Relaxed structures from a DFT study of atomic H adsorbed on Si-terminated CoSi2(111) precovered with 6.3 CH2CHCH2 per nm²

They can include metastable forms and reference structures, such as a clean host or a free molecule. Learned potentials proposed many of the starting structures, and made any amorphous part.

A slab (C21Co36H36Si72), relaxed in rev-vdW-DF2 with the first 54 atoms held:
165
Lattice="11.3475 0 0 -5.6737 9.8272 0 0 0 30" pbc="T T F"
Si 0 2.184 6
Si 3.783 2.184 6
Si 7.565 2.184 6
Si -1.891 5.46 6
Si 1.891 5.46 6
Si 5.674 5.46 6
Si -3.782 8.735 6
Si 0 8.735 6
Si 3.783 8.735 6
Co 1.891 1.092 6.772
Co 5.674 1.092 6.772
Co 9.456 1.092 6.772
Co 0 4.368 6.772
Co 3.783 4.368 6.772
Co 7.565 4.368 6.772
Co -1.891 7.643 6.772
Co 1.891 7.643 6.772
Co 5.674 7.643 6.772
Si 0 0 7.544
Si 3.783 0 7.544
Si 7.565 0 7.544
Si -1.891 3.276 7.544
Si 1.891 3.276 7.544
Si 5.674 3.276 7.544
Si -3.783 6.552 7.544
Si 0 6.552 7.544
Si 3.783 6.552 7.544
Si 1.891 1.092 9.088
Si 5.674 1.092 9.088
Si 9.456 1.092 9.088
Si 0 4.368 9.088
Si 3.783 4.368 9.088
Si 7.565 4.368 9.088
Si -1.891 7.643 9.088
Si 1.891 7.643 9.088
Si 5.674 7.643 9.088
Co 0 0 9.861
Co 3.783 0 9.861
Co 7.565 0 9.861
Co -1.891 3.276 9.861
Co 1.891 3.276 9.861
Co 5.674 3.276 9.861
Co -3.783 6.552 9.861
Co 0 6.552 9.861
Co 3.783 6.552 9.861
Si 0 2.184 10.633
Si 3.783 2.184 10.633
Si 7.565 2.184 10.633
Si -1.891 5.46 10.633
Si 1.891 5.46 10.633
Si 5.674 5.46 10.633
Si -3.782 8.735 10.633
Si 0 8.735 10.633
Si 3.783 8.735 10.633
Si 5.662 3.257 12.133
Si 3.788 6.528 12.128
Si -5.656 9.81 12.146
Si 1.897 9.813 12.116
Si 1.861 3.242 12.15
Si -1.882 3.28 12.151
Si -3.757 6.539 12.16
Si -0.045 6.505 12.158
Si -1.937 9.787 12.156
Co -0.036 8.698 12.895
Co 3.733 2.145 13.006
Co 7.533 2.15 12.995
Co 1.855 5.423 12.969
Co 5.655 5.423 13.018
Co 3.762 8.704 12.989
Co -0.013 2.176 13.072
Co -1.904 5.444 13.131
Co -3.785 8.702 13.104
Si 5.652 1.051 13.474
Si 9.441 1.066 13.497
Si 7.553 4.336 13.549
Si 3.761 4.355 13.518
Si 1.861 7.624 13.456
Si 5.658 7.615 13.525
Si 1.877 1.068 13.623
Si 0.013 4.381 13.657
Si -1.844 7.655 13.699
Si 4.494 2.567 15.206
Si 2.549 5.834 15.236
Si 0.553 9.039 15.178
Si 8.233 2.489 15.258
Si 0.694 2.592 15.312
Si 6.35 5.804 15.304
Si 4.454 9.091 15.265
Si -1.254 5.832 15.434
Si -3.118 9.097 15.39
Co 2.546 8.063 15.51
Co 6.356 1.416 15.558
Co 10.185 1.449 15.551
Co 4.459 4.748 15.621
Co 6.344 7.999 15.608
Co 8.232 4.669 15.661
Co 2.62 1.509 15.818
Co 0.681 4.781 15.932
Co -1.26 8 16.032
Si 0.641 0.357 16.644
Si 4.545 0.448 16.607
Si 8.23 0.365 16.598
Si -1.287 3.549 16.585
Si 6.319 3.606 16.617
Si 2.665 3.695 16.634
Si 4.429 6.935 16.588
Si 0.792 6.997 16.59
Si -3.211 6.842 16.693
H 2.513 1.547 17.301
C 0.592 4.423 18.045
C -0.859 8.236 18.105
H -0.083 2.389 18.343
C -0.493 3.403 18.304
C 0.534 7.681 18.336
H 9.759 0.313 18.417
C 2.014 4.013 18.399
H 2.902 6.74 18.405
C 3.937 7.126 18.449
H 1.262 8.493 18.437
C -1.026 9.716 18.414
C 8.732 0.709 18.469
H 8.854 1.804 18.478
C 6.305 3.284 18.512
H 0.295 5.371 18.491
H 6.73 6.151 18.492
H -3.815 9.371 18.537
C -4.856 9.728 18.541
H 4.263 2.415 18.605
H 6.97 2.409 18.579
C -3.604 6.585 18.562
H -1.597 7.617 18.609
H 3.838 8.205 18.616
H 5.865 8.823 18.611
H 3.709 0.103 18.941
H -2.575 4.69 18.886
H 2.58 4.834 18.86
H 5.479 0.317 18.993
H 2.055 3.143 19.071
H 6.808 4.093 19.061
H -3.728 7.539 19.089
C 5.021 2.938 19.194
H -1.054 3.578 19.233
H 0.612 7.041 19.231
C -2.726 5.673 19.334
H 4.778 5.401 19.516
C 4.639 6.482 19.588
C 8.123 0.273 19.76
C 0.6 0.733 19.758
H 2.379 9.024 19.946
H -0.431 1.022 19.988
H 2.598 0.802 20.503
C 4.764 3.19 20.482
C -2.123 5.957 20.496
C 1.55 1.08 20.637
H 7.817 2.181 20.662
C 5.043 7.109 20.7
C 7.752 1.094 20.751
H 4.914 8.185 20.843
H 3.818 2.904 20.943
H -1.489 5.225 21.002
H -2.241 6.93 20.982
H 5.489 3.705 21.118
H 1.304 1.651 21.534
H 5.532 6.562 21.509
H 7.363 0.7 21.692

A slab (C21Co36H36Si72), relaxed in rev-vdW-DF2 with the first 54 atoms held:
165
Lattice="11.3475 0 0 -5.6737 9.8272 0 0 0 30" pbc="T T F"
Si 0 2.184 6
Si 3.783 2.184 6
Si 7.565 2.184 6
Si -1.891 5.46 6
Si 1.891 5.46 6
Si 5.674 5.46 6
Si -3.782 8.735 6
Si 0 8.735 6
Si 3.783 8.735 6
Co 1.891 1.092 6.772
Co 5.674 1.092 6.772
Co 9.456 1.092 6.772
Co 0 4.368 6.772
Co 3.783 4.368 6.772
Co 7.565 4.368 6.772
Co -1.891 7.643 6.772
Co 1.891 7.643 6.772
Co 5.674 7.643 6.772
Si 0 0 7.544
Si 3.783 0 7.544
Si 7.565 0 7.544
Si -1.891 3.276 7.544
Si 1.891 3.276 7.544
Si 5.674 3.276 7.544
Si -3.783 6.552 7.544
Si 0 6.552 7.544
Si 3.783 6.552 7.544
Si 1.891 1.092 9.088
Si 5.674 1.092 9.088
Si 9.456 1.092 9.088
Si 0 4.368 9.088
Si 3.783 4.368 9.088
Si 7.565 4.368 9.088
Si -1.891 7.643 9.088
Si 1.891 7.643 9.088
Si 5.674 7.643 9.088
Co 0 0 9.861
Co 3.783 0 9.861
Co 7.565 0 9.861
Co -1.891 3.276 9.861
Co 1.891 3.276 9.861
Co 5.674 3.276 9.861
Co -3.783 6.552 9.861
Co 0 6.552 9.861
Co 3.783 6.552 9.861
Si 0 2.184 10.633
Si 3.783 2.184 10.633
Si 7.565 2.184 10.633
Si -1.891 5.46 10.633
Si 1.891 5.46 10.633
Si 5.674 5.46 10.633
Si -3.782 8.735 10.633
Si 0 8.735 10.633
Si 3.783 8.735 10.633
Si 1.864 3.245 12.142
Si -1.883 3.284 12.148
Si 5.66 3.256 12.132
Si 3.787 6.528 12.127
Si 1.9 9.813 12.119
Si -3.761 6.535 12.163
Si -0.044 6.507 12.159
Si -5.657 9.804 12.154
Si -1.934 9.784 12.156
Co -0.031 8.704 12.898
Co 3.737 2.144 13.005
Co 7.535 2.155 12.993
Co 1.858 5.424 12.965
Co 5.652 5.428 13.022
Co 3.766 8.7 12.999
Co -0.02 2.183 13.056
Co -1.9 5.447 13.134
Co -3.791 8.683 13.122
Si 5.653 1.054 13.483
Si 9.441 1.069 13.499
Si 3.761 4.347 13.519
Si 7.555 4.337 13.543
Si 1.862 7.626 13.461
Si 1.87 1.066 13.584
Si 5.652 7.613 13.562
Si 0.015 4.38 13.655
Si -1.834 7.66 13.703
Si 4.498 2.573 15.217
Si 2.526 5.811 15.218
Si 0.556 9.044 15.196
Si 8.237 2.495 15.258
Si 0.711 2.591 15.312
Si 6.357 5.793 15.271
Si 4.453 9.116 15.262
Si -1.238 5.833 15.428
Si -3.116 9.1 15.399
Co 2.559 8.054 15.521
Co 6.365 1.418 15.565
Co 10.191 1.464 15.553
Co 4.461 4.77 15.623
Co 2.622 1.488 15.653
Co 8.24 4.68 15.655
Co 6.336 7.996 15.74
Co 0.684 4.775 15.945
Co -1.264 8.004 16.037
Si 8.235 0.371 16.603
Si 4.512 0.474 16.607
Si -1.287 3.56 16.592
Si 2.672 3.635 16.609
Si 6.328 3.616 16.612
Si 4.35 6.9 16.607
Si 0.787 6.996 16.596
Si 0.698 0.436 16.665
Si -3.175 6.821 16.702
H 5.963 7.732 17.166
C 0.643 4.386 18.052
C -0.872 8.274 18.107
C -0.493 3.421 18.313
C 0.511 7.694 18.338
H 9.76 0.252 18.436
H -0.125 2.393 18.363
C 2.041 3.893 18.387
H 2.851 6.583 18.441
H 1.254 8.491 18.447
C -1.024 9.752 18.417
C 8.752 0.694 18.476
H 8.92 1.784 18.475
C 6.33 3.296 18.507
H 0.412 5.347 18.511
H 6.772 6.136 18.516
C 3.844 7.066 18.466
C 0.859 0.008 18.586
H 4.285 2.442 18.613
H 6.994 2.418 18.565
C -3.571 6.59 18.577
H -1.619 7.668 18.61
H 3.653 8.135 18.619
H -3.783 9.452 18.596
H 5.884 8.946 18.667
H 2.648 4.646 18.905
H 3.73 0.151 18.973
H 5.501 0.357 18.963
H 2.039 2.976 18.993
H 6.843 4.102 19.05
H -2.549 4.706 18.959
H -3.712 7.557 19.077
C 5.051 2.957 19.2
H -1.044 3.627 19.24
H 0.568 7.051 19.232
C -2.689 5.705 19.374
H 4.859 5.445 19.546
C 4.633 6.512 19.596
C 8.114 0.304 19.769
C 0.632 0.824 19.812
H -0.4 1.124 20.023
H 2.306 9.064 19.967
C 4.805 3.211 20.489
C -2.077 6.021 20.522
H 2.609 0.824 20.611
H 7.919 2.237 20.648
C 1.563 1.118 20.728
C 5.026 7.205 20.672
C 7.79 1.156 20.75
H 4.806 8.27 20.792
H 3.859 2.934 20.956
H -1.445 5.301 21.047
H -2.183 7.01 20.977
H 5.538 3.721 21.121
H 5.593 6.729 21.474
H 1.305 1.664 21.638
H 7.377 0.797 21.694

A slab (C21Co36H36Si72), relaxed in rev-vdW-DF2 with the first 54 atoms held:
165
Lattice="11.3475 0 0 -5.6737 9.8272 0 0 0 30" pbc="T T F"
Si 0 2.184 6
Si 3.783 2.184 6
Si 7.565 2.184 6
Si -1.891 5.46 6
Si 1.891 5.46 6
Si 5.674 5.46 6
Si -3.782 8.735 6
Si 0 8.735 6
Si 3.783 8.735 6
Co 1.891 1.092 6.772
Co 5.674 1.092 6.772
Co 9.456 1.092 6.772
Co 0 4.368 6.772
Co 3.783 4.368 6.772
Co 7.565 4.368 6.772
Co -1.891 7.643 6.772
Co 1.891 7.643 6.772
Co 5.674 7.643 6.772
Si 0 0 7.544
Si 3.783 0 7.544
Si 7.565 0 7.544
Si -1.891 3.276 7.544
Si 1.891 3.276 7.544
Si 5.674 3.276 7.544
Si -3.783 6.552 7.544
Si 0 6.552 7.544
Si 3.783 6.552 7.544
Si 1.891 1.092 9.088
Si 5.674 1.092 9.088
Si 9.456 1.092 9.088
Si 0 4.368 9.088
Si 3.783 4.368 9.088
Si 7.565 4.368 9.088
Si -1.891 7.643 9.088
Si 1.891 7.643 9.088
Si 5.674 7.643 9.088
Co 0 0 9.861
Co 3.783 0 9.861
Co 7.565 0 9.861
Co -1.891 3.276 9.861
Co 1.891 3.276 9.861
Co 5.674 3.276 9.861
Co -3.783 6.552 9.861
Co 0 6.552 9.861
Co 3.783 6.552 9.861
Si 0 2.184 10.633
Si 3.783 2.184 10.633
Si 7.565 2.184 10.633
Si -1.891 5.46 10.633
Si 1.891 5.46 10.633
Si 5.674 5.46 10.633
Si -3.782 8.735 10.633
Si 0 8.735 10.633
Si 3.783 8.735 10.633
Si 1.87 3.248 12.139
Si 9.436 3.246 12.149
Si 0 6.526 12.13
Si -1.891 9.815 12.12
Si 1.906 9.812 12.146
Si 5.633 9.789 12.148
Si 5.68 3.287 12.15
Si 3.808 6.535 12.156
Si 7.52 6.512 12.159
Co -3.818 8.712 12.898
Co -0.036 2.138 13.03
Co 3.747 2.149 12.995
Co -1.928 5.428 12.975
Co 1.865 5.42 13.009
Co -0.025 8.705 12.987
Co 7.541 2.184 13.061
Co 5.66 5.448 13.134
Co 3.781 8.692 13.084
Si 1.876 1.053 13.527
Si 5.661 1.065 13.493
Si -0.028 4.349 13.53
Si 3.765 4.342 13.539
Si -1.922 7.628 13.467
Si 1.872 7.615 13.521
Si 9.43 1.066 13.579
Si 7.579 4.383 13.662
Si 5.724 7.658 13.7
Si 4.44 2.506 15.227
Si 0.712 2.552 15.238
Si -3.277 9.009 15.159
Si 8.254 2.587 15.326
Si -1.24 5.835 15.256
Si 2.552 5.811 15.286
Si 0.684 9.097 15.257
Si 6.303 5.825 15.441
Si 4.428 9.088 15.383
Co -1.248 8.088 15.53
Co 6.372 1.463 15.559
Co 0.67 4.747 15.625
Co 2.548 7.997 15.609
Co 2.601 1.382 15.719
Co 10.167 1.486 15.655
Co 4.433 4.675 15.657
Co 8.24 4.783 15.946
Co 6.277 7.984 16.05
Si 4.509 0.347 16.639
Si 0.645 0.433 16.617
Si 8.234 0.399 16.638
Si -1.13 3.635 16.611
Si 2.528 3.645 16.62
Si 6.262 3.561 16.594
Si 0.637 6.931 16.591
Si -3.005 7.002 16.599
Si 4.331 6.838 16.701
H 2.793 1.069 17.172
C 8.185 4.394 18.055
C -4.679 8.206 18.114
C 7.047 3.432 18.32
C -3.27 7.696 18.341
H 7.413 2.403 18.392
C -1.763 3.905 18.389
H -0.908 6.698 18.389
H -2.562 8.527 18.436
C -4.903 9.676 18.423
H 6.029 0.312 18.477
C 4.997 0.692 18.502
H 5.098 1.79 18.517
C 2.511 3.41 18.523
H 7.954 5.357 18.511
H 2.901 6.238 18.517
C 0.121 7.098 18.452
H 3.754 9.404 18.534
C 2.717 9.767 18.538
H 0.538 2.369 18.566
C 3.934 6.622 18.573
H 5.959 7.556 18.618
H 0.012 8.175 18.619
H 2.089 8.86 18.584
H 3.32 2.679 18.689
H -1.158 4.673 18.89
H 4.903 4.699 18.934
H 11.173 0.03 18.95
H 1.582 0.306 19.009
H 9.589 2.997 19.009
H 2.837 4.329 19.026
H 3.852 7.591 19.082
C 1.259 2.916 19.182
H 6.484 3.66 19.235
H -3.17 7.062 19.238
C 4.776 5.693 19.365
H 0.908 5.372 19.562
C 0.805 6.459 19.605
C 4.347 0.242 19.768
C 8.168 0.736 19.78
H -1.383 8.992 19.95
H 7.143 1.046 20.003
C 0.979 3.101 20.475
C 5.376 5.977 20.529
H 10.149 0.716 20.576
C 9.105 1.017 20.695
C 3.917 1.053 20.744
H 3.967 2.141 20.663
C 1.231 7.1 20.701
H 1.14 8.184 20.816
H 0.055 2.729 20.92
H 5.28 6.961 20.999
H 1.662 3.645 21.136
H 5.985 5.237 21.052
H 1.703 6.558 21.523
H 8.852 1.557 21.61
H 3.496 0.649 21.666

A slab (C21Co36H36Si72), relaxed in rev-vdW-DF2 with the first 54 atoms held:
165
Lattice="11.3475 0 0 -5.6737 9.8272 0 0 0 30" pbc="T T F"
Si 0 2.184 6
Si 3.783 2.184 6
Si 7.565 2.184 6
Si -1.891 5.46 6
Si 1.891 5.46 6
Si 5.674 5.46 6
Si -3.782 8.735 6
Si 0 8.735 6
Si 3.783 8.735 6
Co 1.891 1.092 6.772
Co 5.674 1.092 6.772
Co 9.456 1.092 6.772
Co 0 4.368 6.772
Co 3.783 4.368 6.772
Co 7.565 4.368 6.772
Co -1.891 7.643 6.772
Co 1.891 7.643 6.772
Co 5.674 7.643 6.772
Si 0 0 7.544
Si 3.783 0 7.544
Si 7.565 0 7.544
Si -1.891 3.276 7.544
Si 1.891 3.276 7.544
Si 5.674 3.276 7.544
Si -3.783 6.552 7.544
Si 0 6.552 7.544
Si 3.783 6.552 7.544
Si 1.891 1.092 9.088
Si 5.674 1.092 9.088
Si 9.456 1.092 9.088
Si 0 4.368 9.088
Si 3.783 4.368 9.088
Si 7.565 4.368 9.088
Si -1.891 7.643 9.088
Si 1.891 7.643 9.088
Si 5.674 7.643 9.088
Co 0 0 9.861
Co 3.783 0 9.861
Co 7.565 0 9.861
Co -1.891 3.276 9.861
Co 1.891 3.276 9.861
Co 5.674 3.276 9.861
Co -3.783 6.552 9.861
Co 0 6.552 9.861
Co 3.783 6.552 9.861
Si 0 2.184 10.633
Si 3.783 2.184 10.633
Si 7.565 2.184 10.633
Si -1.891 5.46 10.633
Si 1.891 5.46 10.633
Si 5.674 5.46 10.633
Si -3.782 8.735 10.633
Si 0 8.735 10.633
Si 3.783 8.735 10.633
Si -1.886 3.282 12.146
Si 1.863 3.25 12.138
Si 5.663 3.263 12.128
Si 3.783 6.531 12.134
Si -1.931 9.781 12.148
Si 1.904 9.809 12.119
Si -3.767 6.533 12.163
Si -0.039 6.506 12.158
Si 5.678 9.797 12.154
Co -0.032 8.701 12.898
Co 3.736 2.146 12.992
Co 7.54 2.156 12.989
Co 1.856 5.421 12.995
Co 5.652 5.434 13.033
Co 3.758 8.698 13.018
Co -0.025 2.178 13.051
Co -1.897 5.449 13.124
Co -3.8 8.681 13.091
Si 5.654 1.053 13.454
Si 9.441 1.07 13.517
Si 3.766 4.348 13.518
Si 7.556 4.341 13.539
Si 1.857 7.629 13.489
Si 1.868 1.06 13.552
Si 0.003 4.369 13.644
Si 5.648 7.62 13.593
Si -1.844 7.662 13.695
Si 4.518 2.571 15.184
Si 2.558 5.827 15.223
Si 0.535 9.043 15.193
Si 8.254 2.518 15.255
Si 0.726 2.573 15.294
Si 6.363 5.811 15.29
Si 4.412 9.124 15.288
Si -1.212 5.843 15.412
Si -3.161 9.075 15.389
Co 6.389 1.427 15.512
Co 2.642 1.459 15.606
Co 10.193 1.479 15.583
Co 8.264 4.7 15.634
Co 4.478 4.761 15.624
Co 2.522 8.045 15.58
Co 6.287 8.006 15.801
Co 0.733 4.766 15.891
Co -1.308 8.029 16.028
Si 8.206 0.378 16.605
Si 4.518 0.493 16.568
Si -1.251 3.576 16.595
Si 2.696 3.598 16.555
Si 6.36 3.614 16.585
Si 0.734 6.998 16.617
Si 0.712 0.443 16.657
Si -3.173 6.802 16.724
Si 4.325 6.885 16.665
H 5.819 7.82 17.224
C 0.821 4.374 18.008
C -0.984 8.373 18.089
C 4.938 0.016 18.341
C 2.049 3.553 18.325
C -0.566 3.861 18.355
H 0.985 5.362 18.429
H 6.713 6.026 18.406
C 0.13 7.393 18.392
H 5.993 0.252 18.523
C 8.691 0.582 18.491
H 9.095 1.607 18.534
H 7.021 2.334 18.485
C 6.454 3.279 18.474
H 2.998 6.053 18.493
C 3.716 6.893 18.52
H 3.892 9.742 18.483
C 0.589 0.364 18.597
H 1.852 2.519 18.617
C -3.739 6.649 18.579
H 3.122 7.811 18.613
H -1.909 8.064 18.579
H 4.386 2.555 18.733
H -1.149 4.666 18.82
H 5.679 9.266 18.753
H -0.046 1.188 18.949
H -0.32 6.503 18.852
H -4.123 7.633 18.874
H -0.571 2.999 19.04
H 7.094 4.022 18.967
H 2.684 4.019 19.09
H 0.895 7.773 19.084
H -3.116 9.374 19.128
H 4.348 0.447 19.157
C 5.197 3.078 19.246
C 1.799 0.259 19.452
H -2.738 4.999 19.646
C 7.934 0.305 19.745
C -2.969 6.066 19.708
C 4.62 6.735 19.689
H 5.141 5.78 19.764
H 1.878 9.118 19.889
C 5.014 3.446 20.518
C 1.998 0.921 20.598
H 8.148 2.2 20.687
C 4.804 7.641 20.659
H 4.286 8.603 20.668
C 7.775 1.174 20.751
C -2.604 6.715 20.822
H 1.268 1.641 20.978
H 4.075 3.249 21.039
H -2.831 7.774 20.972
H 5.795 3.96 21.086
H 2.901 0.771 21.193
H 5.486 7.441 21.488
H -2.068 6.204 21.623
H 7.256 0.893 21.668

A slab (C21Co36H36Si72), relaxed in rev-vdW-DF2 with the first 54 atoms held:
165
Lattice="11.3475 0 0 -5.6737 9.8272 0 0 0 30" pbc="T T F"
Si 0 2.184 6
Si 3.783 2.184 6
Si 7.565 2.184 6
Si -1.891 5.46 6
Si 1.891 5.46 6
Si 5.674 5.46 6
Si -3.782 8.735 6
Si 0 8.735 6
Si 3.783 8.735 6
Co 1.891 1.092 6.772
Co 5.674 1.092 6.772
Co 9.456 1.092 6.772
Co 0 4.368 6.772
Co 3.783 4.368 6.772
Co 7.565 4.368 6.772
Co -1.891 7.643 6.772
Co 1.891 7.643 6.772
Co 5.674 7.643 6.772
Si 0 0 7.544
Si 3.783 0 7.544
Si 7.565 0 7.544
Si -1.891 3.276 7.544
Si 1.891 3.276 7.544
Si 5.674 3.276 7.544
Si -3.783 6.552 7.544
Si 0 6.552 7.544
Si 3.783 6.552 7.544
Si 1.891 1.092 9.088
Si 5.674 1.092 9.088
Si 9.456 1.092 9.088
Si 0 4.368 9.088
Si 3.783 4.368 9.088
Si 7.565 4.368 9.088
Si -1.891 7.643 9.088
Si 1.891 7.643 9.088
Si 5.674 7.643 9.088
Co 0 0 9.861
Co 3.783 0 9.861
Co 7.565 0 9.861
Co -1.891 3.276 9.861
Co 1.891 3.276 9.861
Co 5.674 3.276 9.861
Co -3.783 6.552 9.861
Co 0 6.552 9.861
Co 3.783 6.552 9.861
Si 0 2.184 10.633
Si 3.783 2.184 10.633
Si 7.565 2.184 10.633
Si -1.891 5.46 10.633
Si 1.891 5.46 10.633
Si 5.674 5.46 10.633
Si -3.782 8.735 10.633
Si 0 8.735 10.633
Si 3.783 8.735 10.633
Si 1.857 3.245 12.143
Si 5.657 3.254 12.13
Si 3.801 6.535 12.132
Si -1.929 9.777 12.148
Si 1.901 9.817 12.123
Si -1.889 3.293 12.16
Si -3.754 6.522 12.17
Si -0.047 6.506 12.165
Si -5.661 9.807 12.154
Co 1.867 5.431 12.929
Co -0.027 8.701 12.894
Co 3.729 2.134 12.986
Co 7.526 2.164 13.002
Co 5.663 5.417 13.033
Co 3.764 8.707 13.006
Co -0.031 2.191 13.063
Co -3.785 8.679 13.087
Co -1.895 5.447 13.169
Si 5.648 1.045 13.475
Si 9.437 1.069 13.507
Si 3.751 4.348 13.494
Si 1.864 7.62 13.471
Si 1.857 1.055 13.565
Si 7.557 4.343 13.59
Si 5.654 7.614 13.554
Si 0.044 4.397 13.682
Si -1.831 7.667 13.721
Si 4.46 2.542 15.177
Si 8.204 2.477 15.241
Si 0.523 9.019 15.203
Si 0.689 2.572 15.31
Si 2.5 5.788 15.256
Si 6.322 5.789 15.323
Si 4.428 9.096 15.311
Si -1.248 5.837 15.432
Si -3.148 9.076 15.399
Co 2.523 8.028 15.548
Co 6.335 1.404 15.568
Co 2.595 1.464 15.631
Co 10.147 1.459 15.577
Co 4.428 4.728 15.587
Co 6.31 7.981 15.654
Co 8.233 4.657 15.807
Co 0.641 4.749 16.006
Co -1.292 7.988 16.078
Si 0.654 0.412 16.633
Si 8.185 0.351 16.613
Si 4.476 0.467 16.603
Si -1.277 3.515 16.627
Si 2.649 3.602 16.594
Si 6.237 3.573 16.592
Si 4.388 6.925 16.62
Si 0.761 6.975 16.632
Si -3.241 6.854 16.739
H 8.455 4.377 17.272
C 0.646 4.313 18.096
C -0.867 8.29 18.13
C -0.556 3.43 18.377
C 2.015 3.724 18.384
C 0.492 7.655 18.383
C -1.011 9.776 18.419
C 8.724 0.467 18.497
H 9.386 1.343 18.456
C 6.302 3.356 18.497
H 2.972 6.323 18.498
C 4.061 6.503 18.495
H 1.285 8.393 18.542
H 5.955 8.854 18.508
H -3.759 9.529 18.535
C -4.827 9.799 18.526
H -0.246 2.396 18.556
H 6.97 2.483 18.594
H 0.51 5.285 18.568
H 4.529 5.504 18.563
H 6.702 6.208 18.572
C -3.643 6.668 18.634
H -1.635 7.71 18.633
H 3.706 9.405 18.554
H 4.318 2.427 18.822
H 5.534 0.404 18.911
H 1.964 2.737 18.863
H 3.769 0.177 19.018
H 6.837 4.197 18.956
H 2.638 4.377 19.004
H -3.781 7.669 19.059
H -1.142 3.764 19.241
H 0.478 6.971 19.248
C 5.055 3.1 19.269
H -2.655 4.811 19.259
C -2.781 5.859 19.535
C 4.421 7.258 19.729
C 7.935 0.537 19.76
C 0.51 0.676 19.793
H 5.477 7.495 19.888
H 10.795 0.796 20.023
H 1.617 9.519 20.012
H 8.668 2.398 20.493
C 4.803 3.621 20.476
H 2.477 0.952 20.578
C -2.179 6.293 20.649
H 2.502 7.316 20.641
C 1.399 1.069 20.718
C 8.029 1.525 20.66
C 3.565 7.561 20.712
H 3.88 3.396 21.014
H 5.506 4.303 20.962
H -2.273 7.328 20.991
H -1.573 5.623 21.263
H 7.455 1.506 21.587
H 3.898 8.066 21.62
H 1.073 1.527 21.653
